Relaxed structures: P63mc Ru7B3(10-10) on Pnma PbCl2(001)

1 cell of Ru7B3(10-10) on 1 of PbCl2(001), with [0001] along [010]; the film is strained by +1.5% and −3.7% in the plane and +1.1% along its normal. The learned potential PET-MAD placed the film on the substrate, for up to three pairs of terminations. DFT then relaxed up to 6 Å on each side of the interface, with the rest of the substrate held and the rest of the film rigid, and the same atoms of each slab alone.

The interface (12 B, 16 Cl, 8 Pb and 28 Ru atoms), relaxed in r2SCAN+rVV10:
64
Lattice="4.524 0 0 0 7.5669 0 0 0 43.2" pbc="T T F"
Cl 3.391 7.47 6.645
Cl 1.132 2.604 7.299
Pb 1.129 5.754 7.401
Pb 3.393 1.765 8.832
Cl 3.39 4.725 8.836
Cl 1.132 7.31 9.622
Cl 1.133 3.644 11.235
Pb 3.393 5.584 11.814
Cl 3.393 1.077 12.012
Cl 1.131 6.49 13.37
Pb 1.131 1.983 13.567
Cl 3.393 3.947 14.159
Cl 3.393 0.163 15.749
Pb 1.131 5.766 16.341
Cl 1.131 2.707 16.539
Cl 3.393 4.86 17.897
Pb 3.393 1.801 18.094
Cl 1.128 7.392 18.675
Cl 1.149 3.791 20.254
Pb 3.442 5.627 20.71
Cl 3.409 1.012 21.063
Cl 1.078 6.416 22.676
Pb 1.152 1.82 22.946
Cl 3.447 3.836 22.976
Ru 0.568 6.418 25.048
Ru 3.763 4.053 25.349
Ru 3.762 1.167 25.404
B 1.738 0.552 25.474
B 1.729 4.671 25.5
Ru 1.588 2.604 26.118
Ru 2.892 6.388 26.375
B 4.071 2.62 26.818
Ru 0.686 5.04 27.336
Ru 0.705 0.177 27.374
Ru 2.957 4.067 27.943
Ru 2.972 1.153 27.98
B 2.076 6.394 28.366
Ru 0.722 2.624 28.685
Ru 3.863 6.392 29.398
B 4.211 0.98 29.667
B 4.165 4.242 29.661
Ru 1.587 0.181 30.1
Ru 1.581 5.008 30.088
Ru 3.018 2.598 30.347
Ru 0.755 2.596 31.451
Ru 3.853 0.223 31.706
Ru 3.85 4.973 31.702
B 1.923 0.957 32.12
B 1.923 4.235 32.121
Ru 1.581 6.38 32.427
Ru 3.011 2.597 33.08
B 4.253 6.38 33.371
Ru 0.714 1.156 33.827
Ru 0.713 4.032 33.829
Ru 2.986 0.201 34.398
Ru 2.985 4.989 34.394
B 1.856 2.592 34.948
Ru 0.67 6.376 35.335
Ru 3.872 2.594 35.688
B 3.999 0.571 36.338
B 4.005 4.615 36.333
Ru 1.539 1.127 36.359
Ru 1.542 4.059 36.356
Ru 2.867 6.376 36.584

The slab of Pnma PbCl2(001) alone (16 Cl and 8 Pb atoms), relaxed in r2SCAN+rVV10:
24
Lattice="4.524 0 0 0 7.5669 0 0 0 30.24" pbc="T T F"
Cl 3.391 7.47 6.814
Cl 1.132 2.604 7.468
Pb 1.129 5.754 7.569
Pb 3.393 1.765 9.001
Cl 3.39 4.725 9.005
Cl 1.132 7.31 9.791
Cl 1.133 3.644 11.404
Pb 3.393 5.584 11.983
Cl 3.393 1.077 12.18
Cl 1.131 6.49 13.538
Pb 1.131 1.983 13.736
Cl 3.393 3.947 14.328
Cl 3.393 0.163 15.918
Pb 1.131 5.766 16.51
Cl 1.131 2.707 16.707
Cl 3.393 4.86 18.066
Pb 3.393 1.801 18.263
Cl 1.133 7.424 18.845
Cl 1.132 3.543 20.447
Cl 3.396 0.961 21.241
Pb 3.385 5.567 21.232
Pb 1.129 1.993 22.672
Cl 1.13 6.398 22.773
Cl 3.391 3.707 23.426

The strained slab of P63mc Ru7B3(10-10) alone (12 B and 28 Ru atoms), relaxed in r2SCAN+rVV10:
40
Lattice="4.524 0 0 0 7.5669 0 0 0 25.6" pbc="T T F"
Ru 0.45 6.395 7.05
B 1.665 0.549 7.322
Ru 3.733 1.217 7.309
Ru 3.732 4.006 7.309
B 1.665 4.674 7.323
Ru 1.562 2.612 7.944
Ru 2.804 6.395 8.276
B 4.069 2.612 8.778
Ru 0.668 0.23 9.267
Ru 0.668 4.993 9.267
Ru 2.929 1.158 9.863
Ru 2.929 4.065 9.863
B 1.975 6.395 10.277
Ru 0.698 2.611 10.588
Ru 3.835 6.395 11.266
B 4.155 0.973 11.57
B 4.156 4.249 11.569
Ru 1.56 0.188 12
Ru 1.559 5.036 12
Ru 2.987 2.612 12.249
Ru 0.725 2.611 13.354
Ru 3.822 0.237 13.609
Ru 3.819 4.988 13.605
B 1.893 0.971 14.023
B 1.893 4.25 14.024
Ru 1.551 6.395 14.33
Ru 2.98 2.612 14.983
B 4.223 6.395 15.274
Ru 0.683 1.171 15.73
Ru 0.683 4.047 15.732
Ru 2.956 0.216 16.3
Ru 2.954 5.003 16.297
B 1.826 2.606 16.851
Ru 0.639 6.391 17.238
Ru 3.842 2.609 17.59
B 3.969 0.586 18.241
B 3.974 4.63 18.236
Ru 1.508 1.141 18.262
Ru 1.512 4.074 18.258
Ru 2.837 6.39 18.487

The interface (12 B, 16 Cl, 8 Pb and 28 Ru atoms), relaxed in r2SCAN+rVV10:
64
Lattice="4.524 0 0 0 7.5669 0 0 0 43.2" pbc="T T F"
Cl 3.391 7.47 6.567
Cl 1.132 2.604 7.221
Pb 1.129 5.754 7.322
Pb 3.393 1.765 8.754
Cl 3.39 4.725 8.758
Cl 1.132 7.31 9.544
Cl 1.133 3.644 11.157
Pb 3.393 5.584 11.736
Cl 3.393 1.077 11.933
Cl 1.131 6.49 13.291
Pb 1.131 1.983 13.489
Cl 3.393 3.947 14.081
Cl 3.393 0.163 15.671
Pb 1.131 5.766 16.263
Cl 1.131 2.707 16.461
Cl 3.393 4.86 17.819
Pb 3.393 1.801 18.016
Cl 1.137 7.389 18.593
Cl 1.099 3.92 20.209
Pb 3.295 5.74 20.501
Cl 3.388 1.138 20.985
Cl 1.092 6.535 22.423
Cl 3.309 4.034 23.084
Pb 1.381 1.723 23.326
Ru 2.235 5.814 24.391
Ru 4.488 6.003 25.477
Ru 3.206 0.663 25.579
Ru 3.251 3.635 25.567
B 1.203 0.102 25.735
B 1.235 4.266 25.749
Ru 0.988 2.16 26.41
Ru 2.385 5.97 26.963
B 3.491 2.154 27.069
Ru 0.184 4.52 27.668
Ru 0.161 7.377 27.696
Ru 2.42 0.727 28.247
Ru 2.44 3.599 28.214
B 1.289 5.95 28.818
Ru 0.174 2.176 29.019
Ru 3.288 5.94 29.651
B 3.601 0.537 29.993
B 3.582 3.797 29.982
Ru 1.009 4.539 30.424
Ru 1.014 7.352 30.417
Ru 2.44 2.161 30.674
Ru 0.178 2.159 31.779
Ru 3.28 4.552 32.02
Ru 3.28 7.335 32.019
B 1.351 0.522 32.443
B 1.352 3.794 32.443
Ru 1.014 5.942 32.774
Ru 2.439 2.159 33.382
B 3.652 5.942 33.707
Ru 0.145 0.702 34.172
Ru 0.146 3.61 34.174
Ru 2.396 4.557 34.718
Ru 2.396 7.323 34.723
B 1.328 2.154 35.228
Ru 0.126 5.941 35.591
Ru 3.345 2.156 36.06
B 3.595 0.07 36.398
B 3.597 4.242 36.39
Ru 1.02 0.76 36.668
Ru 1.024 3.548 36.666

The strained slab of P63mc Ru7B3(10-10) alone (12 B and 28 Ru atoms), relaxed in r2SCAN+rVV10:
40
Lattice="4.524 0 0 0 7.5669 0 0 0 25.6" pbc="T T F"
Ru 2.136 5.766 6.681
Ru 4.451 6.019 7.592
B 1.011 4.082 7.68
B 1.078 0.23 7.774
Ru 3.135 0.613 7.83
Ru 3.164 3.742 7.814
Ru 0.918 2.186 8.622
Ru 2.381 5.953 9.193
B 3.415 2.156 9.259
Ru 0.145 4.542 9.809
Ru 0.128 7.389 9.839
Ru 2.381 0.73 10.436
Ru 2.392 3.608 10.432
B 1.257 5.952 11.001
Ru 0.142 2.189 11.194
Ru 3.287 5.947 11.819
B 3.585 0.544 12.171
B 3.572 3.801 12.176
Ru 0.987 4.546 12.61
Ru 0.992 7.359 12.603
Ru 2.418 2.168 12.859
Ru 0.156 2.166 13.964
Ru 3.259 4.559 14.205
Ru 3.259 7.342 14.205
B 1.329 0.529 14.628
B 1.33 3.801 14.629
Ru 0.993 5.949 14.96
Ru 2.417 2.166 15.568
B 3.63 5.949 15.893
Ru 0.123 0.709 16.358
Ru 0.124 3.617 16.359
Ru 2.374 4.564 16.904
Ru 2.374 7.33 16.909
B 1.307 2.161 17.413
Ru 0.104 5.948 17.777
Ru 3.323 2.163 18.246
B 3.573 0.077 18.584
B 3.575 4.249 18.576
Ru 0.998 0.767 18.853
Ru 1.002 3.555 18.852

The interface (12 B, 16 Cl, 8 Pb and 28 Ru atoms), relaxed in r2SCAN+rVV10:
64
Lattice="4.524 0 0 0 7.5669 0 0 0 44.8" pbc="T T F"
Cl 3.391 7.47 7.15
Cl 1.132 2.604 7.804
Pb 1.129 5.754 7.905
Pb 3.393 1.765 9.337
Cl 3.39 4.725 9.341
Cl 1.132 7.31 10.127
Cl 1.133 3.644 11.74
Pb 3.393 5.584 12.319
Cl 3.393 1.077 12.516
Cl 1.131 6.49 13.874
Pb 1.131 1.983 14.072
Cl 3.393 3.947 14.664
Cl 3.393 0.163 16.254
Pb 1.131 5.766 16.846
Cl 1.131 2.707 17.044
Cl 3.393 4.86 18.402
Pb 3.393 1.801 18.599
Cl 1.15 7.408 19.179
Cl 1.147 3.95 20.766
Pb 3.395 5.722 21.215
Cl 3.438 1.064 21.57
Pb 1.123 2.118 23.447
Cl 1.41 6.402 23.39
Cl 3.318 3.909 23.554
Ru 1.837 0.177 25.435
Ru 1.862 4.836 25.366
B 4.404 0.825 25.742
B 0.071 4.124 25.872
Ru 4.217 6.281 26.281
Ru 1.066 2.449 26.664
B 2.189 6.247 26.882
Ru 3.316 1.036 27.467
Ru 3.313 3.905 27.457
Ru 1.073 0.139 28.014
Ru 1.072 4.799 28.011
B 4.521 2.468 28.492
Ru 3.362 6.243 28.803
Ru 1.946 2.47 29.433
B 2.276 0.322 29.744
B 2.263 4.623 29.753
Ru 4.205 1.096 30.223
Ru 4.211 3.85 30.204
Ru 1.112 6.26 30.451
Ru 3.377 6.26 31.548
Ru 1.948 1.07 31.799
Ru 1.951 3.887 31.803
B 0.008 0.339 32.229
B 0.006 4.613 32.232
Ru 4.244 2.476 32.588
Ru 1.116 6.261 33.199
B 2.215 2.477 33.39
Ru 3.347 0.12 33.957
Ru 3.345 4.829 33.956
Ru 1.103 1.045 34.548
Ru 1.102 3.904 34.55
B 4.41 6.256 35.102
Ru 3.351 2.478 35.176
Ru 1.9 6.26 35.793
Ru 4.093 0.237 36.524
Ru 4.088 4.714 36.528
B 2.014 0.67 36.554
B 2.015 4.278 36.555
Ru 0.823 2.479 36.877
Ru 3.013 2.456 37.66

The strained slab of P63mc Ru7B3(10-10) alone (12 B and 28 Ru atoms), relaxed in r2SCAN+rVV10:
40
Lattice="4.524 0 0 0 7.5669 0 0 0 25.6" pbc="T T F"
Ru 1.909 0.126 6.725
Ru 1.909 4.875 6.726
B 4.488 0.862 6.962
B 4.487 4.141 6.96
Ru 4.212 6.284 7.257
Ru 1.041 2.502 7.859
B 2.234 6.285 8.147
Ru 3.336 1.061 8.68
Ru 3.337 3.944 8.68
Ru 1.077 0.146 9.249
Ru 1.078 4.857 9.251
B 0.02 2.503 9.676
Ru 3.383 6.286 10.011
Ru 1.971 2.502 10.618
B 2.293 0.366 10.947
B 2.294 4.638 10.949
Ru 4.226 1.137 11.408
Ru 4.226 3.866 11.41
Ru 1.122 6.286 11.621
Ru 3.393 6.285 12.743
Ru 1.963 1.096 12.994
Ru 1.966 3.912 12.998
B 0.023 0.364 13.424
B 0.022 4.638 13.427
Ru 4.26 2.502 13.783
Ru 1.131 6.286 14.394
B 2.231 2.502 14.585
Ru 3.362 0.146 15.152
Ru 3.36 4.855 15.151
Ru 1.118 1.07 15.744
Ru 1.117 3.929 15.745
B 4.425 6.281 16.297
Ru 3.366 2.503 16.371
Ru 1.915 6.285 16.988
Ru 4.109 0.263 17.72
B 2.029 0.696 17.75
Ru 4.103 4.739 17.723
B 2.03 4.303 17.75
Ru 0.838 2.504 18.072
Ru 3.028 2.481 18.855
